Relaxed structures: amorphous SiO2/HfO2 with an oxide layer of 50% Tc and 50% Zr

Each slab has the added oxide between SiO2 below and HfO2 above. Learned potentials melted, quenched and relaxed it. DFT then relaxed only its middle, for up to 12 steps.

A slab (Hf24O118Si24Tc4Zr4), relaxed in r2SCAN:
174
Lattice="10.5 0 0 0 10.5 0 0 0 31" pbc="T T F"
O 3.003 5.303 5.3
O 2.218 7.992 5.333
O 0.328 6.162 5.533
O 0.389 10.054 5.57
Si 1.937 6.441 5.838
O 3.007 0.001 5.863
O 3.948 2.685 5.854
O 8.006 0.011 5.991
Si 4.059 4.326 6.146
O 5.602 4.932 6.08
O 9.13 8.247 6.059
Si 1.809 9.397 6.095
O 8.254 5.712 6.298
Si 9.542 6.713 6.411
Si 9.46 9.825 6.354
Si 3.913 1.186 6.572
O 5.473 0.71 6.728
Si 6.841 5.403 7.077
Si 6.946 0.243 7.234
O 2.064 6.485 7.463
O 3.537 4.511 7.627
O 1.465 8.93 7.658
O 9.767 10.467 7.844
O 6.519 6.773 7.901
O 10.076 6.903 7.938
O 3.166 1.264 8.018
O 7.048 4.171 8.133
O 6.835 9.361 8.105
O 7.665 1.368 8.186
Si 1.074 7.456 8.299
Si 9.141 1.09 8.86
O 1.126 4.594 8.882
Si 2.753 4.899 8.97
Si 6.793 7.977 8.96
O 10.055 2.446 9.096
O 5.172 2.418 9.202
Si 3.969 1.336 9.457
Si 6.386 3.461 9.471
O 3.304 6.297 9.606
Si 0.017 3.869 9.834
O 8.155 7.52 9.753
O 1.143 7.516 9.897
O 4.691 10.442 9.851
O 5.6 8.037 10.013
O 3.179 3.913 10.175
O 9.063 0.285 10.255
O 9.461 5.078 10.295
O 7.472 2.666 10.428
O 5.877 4.647 10.453
O 2.894 1.526 10.675
Si 2.505 7.15 10.734
Si 4.723 9.133 10.797
Si 8.748 6.477 10.868
O 0.798 3.272 11.135
O 3.259 8.534 11.057
Si 2.399 2.975 11.226
Si 9.249 0.31 11.829
O 7.524 6.094 11.847
O 9.669 7.379 11.886
Si 7.424 2.384 12.036
Si 6.294 5.065 11.978
O 2.239 6.283 12.05
O 5.426 9.345 12.228
O 8.914 1.773 12.42
O 8.118 9.644 12.434
O 10.451 9.893 12.392
O 6.453 1.16 12.454
O 2.855 3.321 12.723
O 6.927 3.735 12.737
O 5.057 5.661 12.782
Si 9.53 8.608 12.913
Si 6.548 10.142 13.043
Zr 3.197 5.145 13.385
O 9.523 8.322 14.447
O 6.635 9.934 14.581
O 1.529 9.861 14.686
O 1.964 5.557 14.875
O 4.481 4.145 15.001
O 4.354 8.775 14.952
O 7.034 7.598 15.631
O 9.973 3.146 15.973
Tc 5.664 8.708 16.015
Zr 0.942 4.771 16.317
Tc 1.708 9.445 16.282
O 2.386 7.841 16.397
Zr 8.978 7.771 16.394
O 6.656 3.722 16.493
O 9.808 6.048 16.516
O 2.434 3.353 16.559
Tc 4.989 3.691 16.579
O 0.168 9.083 17.029
O 5.827 10.065 16.966
O 2.95 10.437 17.022
O 8.728 0.877 17.082
O 0.799 1.055 17.072
O 4.62 2.104 17.187
O 4.922 7.571 17.241
Tc 9.803 2.128 17.378
O 4.584 4.873 17.828
Hf 2.524 1.897 17.924
O 1.662 5.569 18.008
O 8.186 8.523 18.041
Zr 3.265 6.801 18.12
O 8.811 3.161 18.425
O 0.741 2.946 18.551
O 2.684 8.172 19.411
O 3.196 3.121 19.541
O 2.573 0.585 19.614
Hf 8.439 9.527 19.727
O 6.865 0.211 19.758
O 10.101 0.342 19.759
O 6.534 5.626 19.848
O 10.271 8.239 19.829
O 6.493 3.062 19.855
Hf 1.429 4.424 19.938
O 10.032 5.293 19.887
O 3.269 5.688 19.915
Hf 8.162 4.335 20.077
Hf 4.89 4.253 20.211
Hf 1.292 9.51 20.206
O 8.126 8.054 21.103
Hf 6.522 1.43 21.237
O 1.213 2.842 21.239
O 4.875 8.027 21.216
Hf 3.118 1.616 21.315
O 8.563 2.845 21.294
Hf 10.082 6.86 21.284
Hf 10.073 1.561 21.419
Hf 6.489 6.942 21.405
Hf 3.15 7.098 21.415
O 4.72 2.855 21.593
O 1.35 5.598 21.686
O 1.421 8.149 21.71
O 1.339 0.296 21.846
O 8.382 0.306 21.841
O 4.768 0.395 21.783
O 8.327 5.575 21.796
O 4.845 5.519 21.855
O 3.082 1.456 23.473
O 6.579 1.456 23.469
O 10.08 1.458 23.47
O 3.082 6.703 23.456
O 6.585 6.707 23.455
O 10.088 6.704 23.454
O 6.583 4.177 23.648
O 3.085 4.174 23.656
O 10.084 4.176 23.654
O 3.083 9.428 23.66
O 6.582 9.43 23.664
O 10.085 9.43 23.658
Hf 1.335 5.291 23.936
Hf 4.834 5.293 23.935
Hf 8.334 5.294 23.934
Hf 1.333 0.045 23.952
Hf 4.832 0.045 23.956
Hf 8.334 0.045 23.953
Hf 6.583 2.712 25.049
Hf 3.083 7.952 25.044
Hf 6.584 7.954 25.046
Hf 10.085 7.953 25.041
Hf 3.084 2.709 25.054
Hf 10.082 2.71 25.052
O 1.329 1.411 25.426
O 4.835 1.414 25.43
O 8.331 1.416 25.425
O 1.333 6.655 25.412
O 4.837 6.66 25.407
O 8.336 6.661 25.407
O 1.334 3.854 25.47
O 4.835 3.858 25.47
O 8.331 3.86 25.468
O 1.333 9.098 25.474
O 4.83 9.101 25.479
O 8.336 9.102 25.474

A slab (Hf24O118Si24Tc4Zr4), relaxed in r2SCAN:
174
Lattice="10.5 0 0 0 10.5 0 0 0 31" pbc="T T F"
O 2.867 2.865 5.522
O 5.545 3.432 5.488
O 0.218 3.483 5.483
O 0.972 0.906 5.62
O 7.656 1.917 5.557
O 0.403 8.743 5.677
O 8.999 10.304 5.677
O 10.279 6.094 5.794
O 8.203 4.44 5.893
Si 1.363 2.436 6.01
Si 7.058 3.302 6.105
Si 9.795 4.607 6.244
O 2.228 7.192 6.206
Si 0.024 10.211 6.198
Si 7.805 0.562 6.422
Si 4.264 2.882 6.368
Si 0.621 7.326 6.417
O 6.435 10.212 6.418
O 4.045 9.175 6.667
O 4.459 1.349 6.896
Si 3.308 7.849 7.215
Si 5.028 10.358 7.2
O 4.31 6.599 7.505
O 1.403 2.57 7.632
O 4.238 3.925 7.625
O 6.815 3.069 7.676
O 0.079 10.281 7.836
O 10.083 4.404 7.855
O 8.265 0.832 7.967
O 2.075 5.135 8.037
O 0.199 7.421 8.002
Si 3.682 5.298 8.259
Si 1.043 3.939 8.432
O 2.537 8.238 8.604
O 5.268 10.115 8.779
Si 9.358 0.05 8.888
Si 6.502 3.598 9.182
O 6.119 5.176 9.206
Si 1.159 7.709 9.258
O 8.679 9.141 9.265
O 5.438 2.515 9.837
O 3.733 5.579 9.861
O 0.857 3.608 9.965
O 7.731 6.88 10.089
O 1.262 6.412 10.242
O 9.793 0.83 10.251
O 0.679 8.829 10.323
Si 5.23 9.583 10.299
O 7.637 3.877 10.373
O 4.533 8.129 10.442
Si 7.983 8.397 10.512
Si 7.104 5.478 10.68
Si 4.405 6.582 10.948
O 6.708 9.324 10.917
Si 4.511 1.959 11.02
O 3.029 2.614 10.98
O 4.497 0.327 11.08
Si 1.595 3.264 11.33
O 5.741 5.938 11.567
Si 10.173 0.955 11.826
Si 1.724 6.244 11.789
O 8.996 8.416 11.793
Si 0.095 8.639 11.83
O 0.713 2.151 12.092
O 3.255 6.651 12.109
O 1.602 4.662 12.19
O 8.059 5.496 12.208
O 5.033 2.45 12.492
O 0.332 10.108 12.477
O 0.801 7.363 12.579
O 8.809 1.236 12.668
O 7.474 3.188 13.943
Si 8.12 1.645 14.039
O 10.181 3.81 13.953
Zr 8.45 5.027 13.961
Hf 5.513 2.527 14.285
O 6.727 0.94 14.469
O 5.217 7.208 14.648
O 9.965 6.428 14.842
O 1.283 1.918 14.931
O 2.599 9.322 14.939
O 4.815 4.353 15.021
O 4.069 1.24 15.107
O 9.145 1.619 15.304
O 7.112 5.554 15.424
O 10.119 9.047 15.415
Tc 0.368 3.225 15.472
Tc 4.977 5.984 15.749
O 1.514 4.349 15.947
Tc 3.371 10.382 15.961
Tc 9.954 7.558 16.145
O 9.232 4.218 16.253
O 3.44 6.291 16.343
O 4.626 9.503 16.811
O 8.418 7.358 16.861
O 2.263 0.466 17.116
Zr 8.815 1.11 17.26
O 0.168 2.437 17.276
O 6.824 3.11 17.288
Zr 7.792 4.974 17.29
O 5.773 6.128 17.446
O 0.605 7.179 17.437
O 7.158 0.061 17.58
O 3.676 2.904 17.716
O 10.093 10.226 17.69
Hf 1.848 2.467 18.367
Hf 5.769 9.718 18.597
Hf 5.394 3.129 18.66
O 4.785 1.005 19.033
O 9.268 5.399 19.039
O 6.784 8.073 19.175
O 9.034 1.367 19.338
O 6.821 4.766 19.302
O 4.244 8.154 19.312
O 4.304 4.797 19.449
O 9.335 8.401 19.524
O 1.619 3.976 19.61
Zr 0.141 6.87 19.574
Hf 0.023 10.262 19.592
O 1.498 1.079 19.687
Hf 5.493 6.471 19.652
O 1.353 8.744 19.838
O 6.374 2.405 20.434
O 6.632 10.224 20.624
O 1.744 6.443 20.729
Hf 8.241 4.981 20.751
Hf 2.979 8.211 20.83
Hf 2.902 4.732 20.852
Hf 7.873 8.38 20.861
Hf 4.769 1.193 20.991
Hf 8.024 1.38 20.98
O 6.918 6.546 21.145
O 9.417 6.587 21.346
O 3.847 2.933 21.37
O 8.899 3.159 21.412
O 4.151 6.521 21.354
O 3.871 9.965 21.418
O 9.195 10.127 21.371
O 0.364 1.295 23.029
O 5.613 1.294 23.027
O 0.366 4.796 23.03
O 5.616 4.796 23.029
O 0.365 8.295 23.028
O 5.616 8.294 23.03
O 3.087 1.293 23.223
O 8.337 1.292 23.223
O 3.087 4.791 23.224
O 8.338 4.792 23.224
O 3.088 8.29 23.224
O 8.337 8.292 23.224
Hf 4.201 3.042 23.512
Hf 9.452 3.041 23.512
Hf 4.202 6.542 23.514
Hf 9.451 6.543 23.513
Hf 4.2 10.042 23.512
Hf 9.451 10.042 23.511
Hf 1.615 1.291 24.613
Hf 6.864 1.29 24.613
Hf 1.615 4.79 24.615
Hf 6.866 4.79 24.614
Hf 1.616 8.289 24.614
Hf 6.865 8.29 24.613
O 0.319 3.044 24.987
O 2.761 3.041 25.038
O 5.57 3.044 24.984
O 8.011 3.04 25.037
O 0.319 6.546 24.989
O 2.76 6.538 25.037
O 5.569 6.545 24.988
O 8.01 6.54 25.036
O 0.319 10.044 24.986
O 2.761 10.04 25.035
O 5.569 10.046 24.985
O 8.011 10.04 25.035

A slab (Hf24O118Si24Tc4Zr4), relaxed in r2SCAN:
174
Lattice="10.5 0 0 0 10.5 0 0 0 31" pbc="T T F"
O 1.528 5.65 5.357
O 10.086 7.745 5.456
O 7.409 8.107 5.545
O 4.692 8.739 5.498
O 2.846 0.21 5.606
O 0.362 1.265 5.632
O 2.357 2.89 5.558
O 3.949 4.829 5.982
Si 0.961 7.053 6.038
O 2.122 8.178 5.977
O 8.904 10.155 6.026
Si 1.901 1.433 6.12
Si 2.369 4.428 6.112
Si 8.849 8.543 6.178
Si 3.306 9.261 6.204
O 8.444 2.309 6.258
O 6.804 4.389 6.271
Si 5.981 8.136 6.308
Si 9.491 1.085 6.478
Si 5.364 5.053 6.752
O 5.612 6.641 6.792
Si 8.04 3.655 7.081
O 9.398 4.539 7.333
O 1.598 4.3 7.567
O 0.579 6.617 7.556
O 6.166 9.104 7.616
O 1.927 1.31 7.753
O 8.875 8.168 7.752
O 3.611 9.394 7.804
O 9.86 1.13 8.065
Si 0.256 5.11 8.071
O 5.057 4.369 8.183
O 7.438 3.297 8.558
Si 4.966 9.235 8.695
Si 0.757 1.27 8.87
Si 6.077 3.779 9.277
Si 8.926 8.123 9.346
O 4.898 7.89 9.614
O 0.155 5.138 9.667
O 8.176 6.743 9.698
O 5.084 10.486 9.729
O 0.817 2.569 9.821
O 0.83 0.061 9.949
O 10.44 8.057 9.89
O 5.327 2.738 10.22
O 8.124 9.266 10.154
O 6.502 4.926 10.282
O 2.499 7.853 10.565
Si 7.637 5.834 10.88
Si 4.055 7.788 11.013
Si 0.996 7.894 11.098
O 2.938 3.227 11.22
Si 1.424 2.747 11.323
Si 10.452 5.179 11.272
Si 5.159 0.04 11.373
Si 0.425 0.104 11.542
Si 4.466 2.9 11.591
O 8.873 5.102 11.596
Si 8.062 9.808 11.702
O 6.704 0.161 11.829
O 9.349 0.303 11.839
O 4.274 6.383 11.754
O 0.609 6.526 11.873
O 4.459 9.143 11.863
O 0.588 3.92 12.033
O 4.475 1.34 12.091
O 6.787 6.513 12.075
O 0.852 9.153 12.13
O 1.236 1.365 12.158
O 4.974 4.107 12.563
Si 5.393 5.733 12.815
O 8.053 8.666 12.835
O 5.33 6.995 13.945
O 6.725 5.055 13.99
Hf 7.279 7.242 14.053
O 9.569 7.075 14.354
O 1.605 8.034 15.067
O 9.952 9.743 15.095
O 4.92 0.177 15.219
Tc 10.463 8.167 15.338
O 6.943 8.861 15.453
O 0.375 2.26 15.762
Hf 6.553 4.585 15.877
O 7.633 6.362 16.042
O 8.58 3.607 16.229
O 4.869 5.475 16.222
Tc 5.569 9.559 16.267
O 5.463 2.729 16.424
O 0.78 4.851 16.396
O 4.36 8.395 16.623
Tc 10.257 3.473 16.722
O 10.099 7.695 17.073
O 3.411 1.036 17.466
O 3.14 3.723 17.602
Tc 4.252 2.475 17.659
O 2.729 6.568 17.744
O 6.069 10.371 17.734
Zr 4.699 6.452 17.911
Zr 7.991 6.516 18.026
O 6.59 4.967 18.053
O 9.576 5.216 18.163
Zr 0.916 6.369 18.162
O 6.361 7.776 18.296
O 10.462 2.861 18.361
O 5.026 2.552 19.26
O 8.663 7.797 19.559
O 1.076 7.917 19.681
O 4.275 7.973 19.708
O 4.689 5.394 19.754
Hf 6.152 9.283 19.799
O 1.079 0.006 19.943
O 7.974 2.889 19.868
O 0.963 5.259 19.861
O 8.025 10.368 19.901
Hf 9.648 4.152 20.019
O 4.46 10.459 19.951
Hf 6.317 4.158 20.148
O 7.961 5.431 20.059
Hf 2.764 9.243 20.278
Zr 9.857 9.307 20.273
O 2.808 2.444 21.104
O 10.069 2.584 21.225
O 6.379 7.878 21.248
Hf 7.964 1.387 21.309
Hf 1.17 1.431 21.43
Hf 4.513 1.43 21.388
Hf 1.131 6.553 21.442
Hf 4.458 6.611 21.369
O 6.148 2.634 21.544
Hf 8.128 6.844 21.467
O 2.731 7.898 21.712
O 6.302 0.104 21.781
O 9.788 5.336 21.826
O 9.884 7.938 21.759
O 2.81 0.019 21.912
O 9.723 0.128 21.861
O 2.813 5.424 21.9
O 6.213 5.359 21.87
O 1.035 1.25 23.516
O 4.536 1.248 23.518
O 8.038 1.251 23.517
O 1.038 6.498 23.515
O 4.537 6.499 23.513
O 8.036 6.501 23.515
O 1.04 3.972 23.711
O 4.538 3.972 23.712
O 8.038 3.974 23.711
O 1.042 9.223 23.713
O 4.539 9.222 23.713
O 8.038 9.224 23.712
Hf 2.789 5.087 23.999
Hf 6.288 5.087 23.999
Hf 9.789 5.087 23.998
Hf 2.791 10.337 24.003
Hf 6.289 10.338 24.002
Hf 9.79 10.337 24
Hf 1.039 2.501 25.1
Hf 4.539 2.502 25.102
Hf 8.039 2.502 25.1
Hf 4.538 7.749 25.1
Hf 1.04 7.75 25.099
Hf 8.037 7.751 25.099
O 2.787 1.209 25.472
O 6.288 1.209 25.472
O 9.789 1.205 25.472
O 2.789 3.65 25.529
O 6.289 3.649 25.526
O 9.789 3.646 25.523
O 2.791 6.458 25.469
O 6.287 6.458 25.47
O 9.787 6.455 25.47
O 2.789 8.899 25.531
O 6.288 8.898 25.528
O 9.789 8.895 25.523

A slab (Hf24O118Si24Tc4Zr4), relaxed in r2SCAN:
174
Lattice="10.5 0 0 0 10.5 0 0 0 31" pbc="T T F"
O 2.196 9.582 5.335
O 3.457 1.497 5.475
O 4.907 9.695 5.494
O 2.229 6.995 5.62
O 3.56 4.339 5.718
O 10.252 8.343 5.851
Si 3.481 10.419 5.906
Si 1.383 8.343 6.054
O 7.583 8.795 6.105
Si 3.714 2.834 6.404
Si 2.72 5.62 6.384
O 10.402 2.577 6.615
Si 6.082 9.27 6.57
O 9.355 0.16 6.691
O 1.267 4.969 6.705
Si 9.071 9.065 6.762
O 5.261 2.635 6.925
O 6.335 0.138 7.386
Si 0.986 3.529 7.379
O 5.471 8.047 7.434
Si 9.438 1.567 7.471
O 2.467 2.821 7.501
O 3.37 10.364 7.546
O 7.912 2.169 7.624
O 3.667 6.087 7.631
Si 6.341 1.71 7.741
O 1.453 8.596 7.66
Si 4.519 7.212 8.443
O 9.073 8.654 8.35
Si 2.511 9.425 8.564
O 0.241 3.894 8.752
O 10.253 1.353 8.865
O 9.43 6.233 9.091
O 3.45 8.221 9.154
O 5.805 1.642 9.322
O 7.319 4.259 9.578
O 1.712 10.3 9.579
O 5.513 6.849 9.668
Si 9.184 7.813 9.732
Si 0.051 5.228 9.751
O 5.71 9.575 10.024
Si 10.226 2.431 10.137
O 1.483 5.573 10.317
Si 5.277 0.58 10.461
O 7.743 7.931 10.52
Si 6.095 8.085 10.61
O 1.196 2.102 10.711
O 10.467 8.252 10.673
O 3.674 0.853 10.785
O 8.734 2.156 10.821
O 9.907 4.093 10.816
Si 2.046 0.715 10.867
Tc 7.882 3.901 11.098
O 8.082 5.386 11.843
O 5.992 0.785 11.909
O 6.458 3.279 12.013
O 5.292 8.007 12.023
O 2.487 8.086 12.026
Si 0.975 8.734 11.964
O 1.301 10.344 12.01
Zr 2.062 4.98 12.251
O 3.751 5.938 12.45
O 2.228 3.073 12.749
Si 3.888 7.522 12.751
O 0.405 5.738 12.928
Si 5.955 1.991 12.963
O 0.144 8.333 13.269
O 4.539 2.325 13.548
O 9.155 3.545 13.717
Si 0.098 6.888 14.037
O 7.098 1.905 14.113
Si 3.099 2.869 14.111
O 3.968 7.865 14.328
O 6.975 4.896 14.404
O 3.135 4.394 14.659
O 9.151 6.716 14.716
Tc 7.838 3.514 14.768
O 2.558 1.739 15.107
O 1.318 6.803 15.07
O 8.174 8.923 15.311
O 2.775 9.688 15.797
O 5.741 3.208 15.887
Si 3.782 8.404 15.889
O 0.767 4.107 16.147
Zr 2.191 5.409 16.191
Si 2.895 0.724 16.343
Tc 8.617 7.661 16.336
O 8.442 3.573 16.365
O 5.15 8.946 16.525
O 3.242 7.196 16.897
O 4.343 1.064 16.968
O 7.11 7.128 17.037
O 9.568 6.157 17.077
O 3.561 3.912 17.303
O 1.852 0.921 17.546
Tc 5.219 3.423 17.501
O 9.493 8.55 17.558
O 7.512 0.011 17.66
Hf 10.232 4.171 17.796
O 6.094 4.854 17.851
O 9.994 2.171 17.956
Hf 5.591 10.201 18.003
O 6.252 2.074 18.224
O 1.265 5.818 18.195
Zr 8.542 1.172 18.844
O 8.771 5.061 19.017
Hf 6.422 6.709 19.061
Hf 9.902 6.906 19.069
Hf 2.703 7.104 19.104
Hf 1.217 1.533 19.241
O 6.133 8.681 19.276
O 3.555 8.882 19.253
O 4.503 6.242 19.442
O 0.948 3.521 19.48
O 4.649 3.459 19.592
O 0.921 8.101 19.663
O 10.2 0.333 19.826
O 8.196 7.575 19.82
O 4.87 0.577 19.904
O 7.874 2.884 19.937
Hf 6.035 2.137 20.356
O 7.434 0.454 20.482
O 2.203 0.478 20.679
O 6.508 5.625 20.781
O 2.509 5.868 20.796
O 10.036 5.887 20.918
Hf 8.313 4.602 20.996
Hf 4.064 9.632 21.013
Hf 4.338 4.788 21.097
Hf 7.593 9.1 21.055
Zr 0.801 9.518 21.184
Hf 1.026 4.528 21.301
O 2.737 3.501 21.741
O 9.498 8.795 21.739
O 5.899 3.373 21.83
O 9.75 3.423 21.778
O 2.52 8.565 21.758
O 5.811 8.674 21.766
O 0.811 4.631 23.384
O 4.31 4.629 23.386
O 7.813 4.631 23.384
O 0.811 9.879 23.366
O 4.308 9.878 23.366
O 7.81 9.878 23.368
O 0.813 2.108 23.575
O 4.315 2.105 23.575
O 7.814 2.107 23.576
O 0.811 7.352 23.567
O 4.312 7.353 23.569
O 7.812 7.352 23.568
Hf 2.564 3.221 23.871
Hf 6.063 3.221 23.871
Hf 9.563 3.223 23.87
Hf 2.562 8.47 23.851
Hf 6.063 8.469 23.851
Hf 9.563 8.468 23.851
Hf 0.813 0.633 24.954
Hf 4.313 0.631 24.954
Hf 7.814 0.633 24.955
Hf 0.812 5.889 24.964
Hf 4.312 5.89 24.965
Hf 7.812 5.889 24.965
O 2.56 4.597 25.339
O 6.062 4.598 25.339
O 9.561 4.597 25.34
O 2.563 9.844 25.319
O 6.061 9.844 25.318
O 9.565 9.842 25.319
O 2.564 1.783 25.39
O 6.065 1.782 25.393
O 9.563 1.781 25.392
O 2.561 7.039 25.384
O 6.062 7.039 25.386
O 9.562 7.038 25.386

A slab (Hf24O118Si24Tc4Zr4), relaxed in r2SCAN:
174
Lattice="10.5 0 0 0 10.5 0 0 0 31" pbc="T T F"
O 2.8 1.732 5.313
O 3.78 4.45 5.407
O 2.109 9.531 5.546
O 5.702 6.305 5.661
O 2.849 6.98 5.738
Si 3.501 2.99 6.096
Si 4.111 5.93 6.057
O 8.087 7.658 6.132
Si 2.239 0.499 6.244
O 0.204 7.961 6.444
Si 1.842 8.138 6.387
O 8.111 5.045 6.534
Si 7.133 6.383 6.534
O 4.866 2.257 6.586
O 9.102 10.183 6.649
O 0.777 1.049 6.671
Si 9.228 8.556 6.901
O 8.94 2.442 6.959
Si 9.775 1.052 7.258
O 2.535 3.349 7.36
O 3.264 0.193 7.525
Si 8.142 3.76 7.559
O 4.159 5.885 7.681
O 6.579 3.515 7.837
O 2.259 8.384 7.956
Si 5.511 2.351 8.06
O 6.653 6.576 8.076
O 4.837 8.443 8.09
Si 3.508 9.333 8.419
Si 5.133 6.892 8.524
O 8.918 8.432 8.492
O 6.283 1.079 8.706
O 9.939 0.973 8.878
Si 2.794 3.078 8.929
O 4.367 2.756 9.129
O 8.663 4.085 9.07
Si 9.374 9.828 9.436
O 2.394 4.561 9.566
O 3.572 9.628 9.965
O 2.188 2.084 10.115
O 5.035 6.819 10.091
Si 6.846 0.864 10.218
O 8.016 10.239 10.194
O 0.037 9.139 10.356
Si 7.839 3.864 10.499
O 7.442 2.295 10.639
O 1.833 7.035 10.675
O 6.442 4.703 10.78
Si 2.306 5.45 10.924
O 5.647 0.318 11.16
Si 0.505 7.816 11.199
Si 5.333 5.796 11.304
O 9.833 6.722 11.441
Si 4.263 9.976 11.382
O 8.978 4.223 11.563
O 3.778 5.359 11.637
Si 2.656 1.885 11.69
O 1.106 4.879 11.867
O 3.094 0.374 12.031
O 4.052 2.718 12.048
Si 10.044 5.251 12.174
O 4.505 8.692 12.288
O 5.96 6.601 12.549
O 0.747 8.46 12.737
O 8.595 9.327 12.706
O 1.538 2.301 12.763
O 6.761 2.779 13.148
Si 5.401 7.886 13.392
Tc 5.133 2.846 13.555
Tc 9.974 9.447 13.616
O 10.394 0.653 13.692
O 9.751 5.28 13.736
O 6.442 8.918 14.121
Si 1.131 1.734 14.254
O 4.857 4.338 14.251
O 4.823 1.591 14.661
O 4.665 7.504 14.769
O 2.224 0.821 14.936
O 9.622 8.89 15.131
O 0.397 2.78 15.173
Si 9.255 5.68 15.226
O 7.8 6.374 15.264
O 1.937 8.079 15.331
O 10.496 6.588 15.76
Tc 5.695 8.775 15.962
O 3.334 3.297 16.174
O 4.324 9.738 16.34
O 6.984 9.789 16.311
O 9.014 4.524 16.361
Zr 3.371 1.409 16.615
Tc 1.632 6.966 16.557
O 3.323 6.545 16.828
Zr 0.088 3.241 17.162
O 1.436 5.088 17.216
Zr 7.26 5.721 17.158
O 5.91 7.509 17.164
O 5.505 4.821 17.388
Hf 3.606 4.589 17.612
O 5.012 1.647 17.697
O 1.684 1.869 17.713
O 9.103 2.154 17.733
O 8.649 6.87 17.916
O 1.239 7.897 17.981
O 3.467 3.358 19.303
O 0.241 3.504 19.319
O 7.024 3.194 19.47
O 3.55 5.889 19.513
O 3.442 0.749 19.649
O 7.102 0.662 19.579
Zr 5.36 1.909 19.613
O 6.907 5.857 19.556
O 3.619 8.417 19.61
O 0.044 0.849 19.7
Hf 8.705 1.98 19.655
O 6.924 8.392 19.68
Hf 1.782 2.001 19.815
O 0.06 6.292 19.838
Hf 8.597 7.12 19.835
Hf 1.914 7.186 19.901
Hf 5.271 7.302 20.037
O 9.04 8.787 20.889
O 1.579 8.77 21.025
Hf 3.553 4.527 21.123
Hf 7.017 4.473 21.084
Hf 0.054 4.641 21.063
Hf 3.539 9.881 21.099
Hf 7.041 9.867 21.102
O 5.228 3.407 21.23
O 8.873 3.453 21.151
Hf 0.011 10.079 21.211
O 1.796 3.453 21.318
O 5.302 0.674 21.479
O 5.26 8.686 21.492
O 1.815 0.744 21.612
O 8.73 0.723 21.61
O 8.671 5.925 21.559
O 1.914 5.992 21.576
O 5.249 5.953 21.58
O 0.031 4.803 23.248
O 3.532 4.803 23.245
O 7.032 4.801 23.247
O 0.03 10.053 23.244
O 3.532 10.051 23.245
O 7.031 10.052 23.246
O 0.031 2.08 23.442
O 3.532 2.079 23.441
O 7.032 2.079 23.443
O 0.033 7.331 23.439
O 3.532 7.329 23.443
O 7.033 7.328 23.442
Hf 1.781 0.967 23.727
Hf 5.282 0.966 23.73
Hf 8.78 0.968 23.73
Hf 1.781 6.217 23.73
Hf 5.282 6.217 23.73
Hf 8.782 6.216 23.73
Hf 0.032 3.552 24.831
Hf 3.532 3.552 24.828
Hf 7.032 3.554 24.831
Hf 0.032 8.802 24.828
Hf 3.532 8.803 24.83
Hf 7.033 8.801 24.829
O 1.785 4.847 25.202
O 5.278 4.847 25.203
O 8.778 4.848 25.204
O 1.78 10.097 25.201
O 5.281 10.097 25.203
O 8.78 10.097 25.203
O 1.781 2.406 25.253
O 5.282 2.406 25.254
O 8.782 2.408 25.255
O 1.781 7.656 25.255
O 5.283 7.656 25.255
O 8.784 7.656 25.255
